Relaxed surfaces of GeAs2O7 (P-1)

Miller indices refer to the conventional cell with roughly a = 4.8 Å, b = 7.0 Å, c = 7.9 Å, alpha = 90.9°, beta = 92.5°, gamma = 104.5°. A slab's termination, or an adsorbate's site, needn't be the most stable one. Unless it was free, the lattice is the bulk crystal's, which may come from another functional.

A (110) slab (12 As, 6 Ge and 42 O atoms), relaxed in r2SCAN+rVV10:
60
Lattice="7.8663 0 0 -0.1217 9.4288 0 0 0 24.1158" pbc="T T F"
O 1.261 9.06 5.929
O 0.225 3.228 6.698
As 0.903 9.375 7.45
O 7.216 0.616 7.625
As 1.089 3.895 7.863
O 2.786 3.532 7.957
O 0.986 5.602 8.104
O 1.977 1.034 8.36
O 4.559 0.504 8.558
O 6.307 5.307 8.634
O 0.813 8.076 8.595
Ge 3.47 2.003 8.721
O 5.077 2.943 8.848
Ge 7.558 6.675 8.839
As 6.188 0.1 8.905
O 6.06 7.823 8.886
O 0.559 3.277 9.484
As 5.338 4.398 9.649
O 6.77 0.863 10.281
O 3.962 5.124 10.256
O 2.984 2.206 10.47
O -0.075 6.452 10.599
As 1.517 2.98 10.866
O 6.346 3.96 11.007
O 2.584 6.948 11.454
O 0.812 8.985 11.493
As 0.963 7.329 11.595
O 1.796 4.432 11.661
O 0.599 2.118 11.96
Ge 7.353 0.627 12.058
Ge 3.359 5.341 12.058
O 6.12 8.565 12.155
As 5.756 3.354 12.521
O 4.923 6.251 12.455
O 5.907 1.697 12.623
O 4.135 3.734 12.662
O 0.373 6.723 13.109
As 5.202 7.703 13.25
O 6.794 4.23 13.517
O 3.735 8.476 13.646
O 0.07 0.391 13.835
O 2.757 5.559 13.86
As 1.381 6.285 14.467
O 6.16 7.406 14.632
As 0.653 1.153 15.21
O 0.659 2.859 15.23
Ge 7.027 4.008 15.277
O 1.642 7.739 15.268
Ge 3.249 8.68 15.394
O 5.906 2.607 15.521
O 0.412 5.376 15.481
O 2.282 0.749 15.558
O 4.864 0.219 15.756
O 5.733 5.081 16.012
O 3.933 7.151 16.159
As 5.63 6.787 16.252
O 7.491 0.638 16.491
As 5.816 1.307 16.666
O 6.494 7.455 17.417
O 5.458 1.623 18.187

A (-112) slab (16 As, 8 Ge and 56 O atoms), relaxed in r2SCAN+rVV10:
80
Lattice="7.4147 0 0 3.6347 11.6014 0 0 0 26.7809" pbc="T T F"
O 5.345 2.135 6.622
O 2.02 3.211 7.37
O 9.541 8.308 7.734
As 5.404 2.524 8.166
O 5.549 4.329 8.33
O 5.57 7.436 8.317
O 7.179 9.734 8.407
As 2.279 2.415 8.731
O 1.69 0.764 8.831
As 8.93 9.343 8.786
O 9.508 10.992 8.8
O 4.443 9.92 8.91
O 6.683 1.859 9.124
Ge 5.653 5.853 9.116
As 5.809 8.988 9.116
Ge 0.053 0.136 9.215
O 4 2.153 9.167
O 7.258 5.886 9.93
O 1.771 3.258 10.134
O 4.352 6.026 10.331
O 8.817 8.735 10.387
O 6.106 8.58 10.725
O 3.758 11.58 11.019
O 7.467 10.838 11.291
As 7.478 5.819 11.608
O 5.306 1.473 11.687
Ge 7.625 9.059 11.745
Ge 1.986 3.156 11.922
O 3.757 3.811 11.899
As 4.367 5.354 11.897
O 2.563 1.413 11.983
As 6.943 1.087 12.141
O 7.624 2.606 12.143
O 8.806 4.945 12.081
O 6.059 5.006 12.204
As 3.959 0.563 12.304
O 7.685 7.277 12.368
O 3.801 6.527 12.92
O 9.14 9.422 12.853
O 6.408 9.403 13.178
O 6.938 0.278 13.602
O 4.206 0.26 13.928
O 2.131 3.154 13.861
O 5.661 2.404 14.413
As 9.388 9.119 14.477
O 7.288 4.675 14.577
O 5.723 7.075 14.638
As 6.403 8.595 14.64
O 4.541 4.736 14.7
O 3.369 8.268 14.798
As 1.564 4.327 14.884
O 2.174 5.871 14.882
Ge 3.946 6.526 14.859
Ge 5.721 0.622 15.036
O 8.041 8.208 15.094
As 5.868 3.862 15.172
O 9.514 10.444 15.49
O 5.809 9.703 15.762
O 7.24 1.102 16.056
O 4.53 0.946 16.394
O 1.58 3.656 16.45
O 4.16 6.423 16.647
O 6.089 3.796 16.851
O 9.346 7.529 17.614
Ge 5.878 9.545 17.566
As 7.537 0.694 17.665
Ge 7.694 3.829 17.665
O 6.663 7.823 17.657
O 4.241 8.918 17.95
O 5.123 11.363 17.87
As 4.417 0.338 17.995
O 7.473 10.291 17.981
As 3.652 7.267 18.05
O 9.802 11.549 18.374
O 7.776 2.246 18.464
O 7.797 5.353 18.451
As 7.942 7.158 18.615
O 3.806 1.373 19.047
O 3.912 6.471 19.411
O 8.002 7.547 20.159

A (101) slab (12 As, 6 Ge and 42 O atoms), relaxed in r2SCAN+rVV10 with the first 20 atoms held:
60
Lattice="6.9859 0 0 1.1135 9.3334 0 0 0 26.6559" pbc="T T F"
O 4.581 4.68 11.869
O 3.348 8.016 11.862
O 0.932 0.995 12.19
As 1.303 2.623 12.187
O 6.98 3.659 12.161
As 7.772 6.623 12.518
O 2.115 5.616 13.052
O 1.046 8.156 13.147
O 6.362 6.064 13.215
Ge 5.67 4.307 13.328
Ge 2.734 8.974 13.328
O 4.978 2.55 13.441
O 3.308 0.458 13.509
O 2.239 2.997 13.604
As 3.569 1.991 14.138
O 4.36 4.955 14.494
As 3.052 5.991 14.469
O 3.423 7.619 14.466
O 1.006 0.598 14.794
O 6.759 3.934 14.787
O 2.009 9.07 6.756
O 3.509 5.435 6.871
As 2.541 5.041 8.078
O 2.132 3.355 8.214
O 1.117 5.996 8.206
As 1.917 9.045 8.346
O 3.199 7.989 9.074
O 7.453 8.429 9.09
O 1.166 1.17 9.214
O 6.076 5.07 9.433
Ge 2.699 2.172 9.453
Ge 6.989 6.693 9.455
O 4.454 2.919 9.578
O 3.297 5.386 9.691
O 3.56 0.698 10.235
As 4.671 4.489 10.187
O 5.495 7.39 10.402
As 4.164 8.419 10.421
O 2.219 3.113 10.899
O 1.023 6.399 10.89
O 3.332 2.215 15.766
O 2.135 5.501 15.757
As 0.19 0.195 16.235
O 5.846 1.224 16.254
O 7.781 7.916 16.421
As 6.669 4.125 16.469
O 1.058 3.228 16.965
O 6.886 5.695 17.078
Ge 4.351 1.921 17.201
O 5.264 3.544 17.222
Ge 1.655 6.442 17.203
O 3.188 7.444 17.442
O 3.887 0.185 17.566
O 1.155 0.625 17.582
As 3.551 8.902 18.31
O 3.237 2.618 18.45
O 2.223 5.259 18.442
As 1.813 3.573 18.578
O 0.846 3.179 19.785
O 3.459 8.877 19.9

A (110) slab (20 As, 10 Ge and 70 O atoms), relaxed in r2SCAN+rVV10 with the first 38 atoms held:
100
Lattice="7.8663 0 0 -0.1217 9.4288 0 0 0 31.005" pbc="T T F"
O 6.072 8.589 12.097
O 4.928 6.25 12.456
O 5.895 1.725 12.554
As 5.776 3.388 12.626
O 4.137 3.741 12.677
O 0.319 6.62 12.98
As 5.17 7.727 13.206
O 6.752 4.215 13.701
O 3.765 8.466 13.721
O 2.743 5.568 13.839
O 7.743 0.39 13.859
As 1.338 6.308 14.355
O 6.188 7.414 14.58
O 2.492 0.865 14.883
As 0.853 1.217 14.934
O 0.734 2.88 15.007
O 1.58 7.785 15.105
O 5.982 2.513 15.542
Ge 7.142 3.979 15.503
O 0.435 5.445 15.463
Ge 3.148 8.693 15.503
O 4.838 0.173 15.9
O 5.683 5.077 15.998
As 5.565 6.74 16.071
O 3.926 7.093 16.122
O 0.23 0.544 16.425
As 5.08 1.65 16.65
O 6.541 7.567 17.146
O 3.675 2.389 17.166
O 7.532 3.742 17.304
O 2.531 8.92 17.284
As 1.248 0.231 17.799
O 6.098 1.337 18.025
O 2.28 4.217 18.328
As 0.641 4.569 18.379
O 1.49 1.708 18.549
O 0.523 6.232 18.451
O 0.224 8.797 18.908
O 1.33 9.128 5.906
O 0.292 3.163 6.697
As 0.942 9.398 7.429
O 7.242 0.617 7.587
As 1.121 3.865 7.867
O 2.824 3.524 7.994
O 0.993 5.577 8.049
O 2 1.023 8.396
O 4.584 0.505 8.539
O 0.833 8.061 8.53
O 6.32 5.278 8.651
Ge 3.501 1.997 8.761
Ge 7.567 6.663 8.768
O 6.073 7.815 8.815
As 6.216 0.093 8.863
O 5.115 2.918 8.961
O 0.565 3.274 9.494
As 5.388 4.393 9.725
O 6.836 0.837 10.234
O 3.985 5.121 10.271
O 2.984 2.182 10.5
O -0.055 6.468 10.52
As 1.521 2.966 10.879
O 6.386 4.041 11.115
O 2.595 6.955 11.445
As 0.97 7.33 11.531
O 0.816 8.986 11.537
O 1.8 4.427 11.653
Ge 7.322 0.633 12.032
O 0.612 2.098 11.982
Ge 3.367 5.332 12.053
Ge 3.051 2.626 18.952
O 5.805 5.86 19.023
Ge 6.962 7.324 18.973
O 4.618 3.53 19.352
As 5.448 0.628 19.474
O 5.479 8.4 19.468
O 3.823 1.003 19.561
O 0.031 3.916 19.89
As 4.896 4.991 20.126
O 6.473 1.489 20.485
O 3.433 5.775 20.505
O 2.433 2.837 20.734
O 7.447 7.12 20.771
As 1.029 3.565 21.28
O 5.852 4.683 21.511
O 1.303 5.039 22.044
As 0.201 7.864 22.142
O 0.344 0.143 22.19
Ge 6.717 1.294 22.237
Ge 2.917 5.96 22.244
O 0.097 2.679 22.354
O 1.833 7.452 22.466
O 5.463 9.325 22.475
O 4.418 6.935 22.609
O 5.425 2.38 22.956
O 3.594 4.433 23.011
As 5.297 4.092 23.138
O 7.042 7.34 23.418
As 5.354 7.988 23.576
O 6.126 4.795 24.308
O 4.966 8.259 25.099
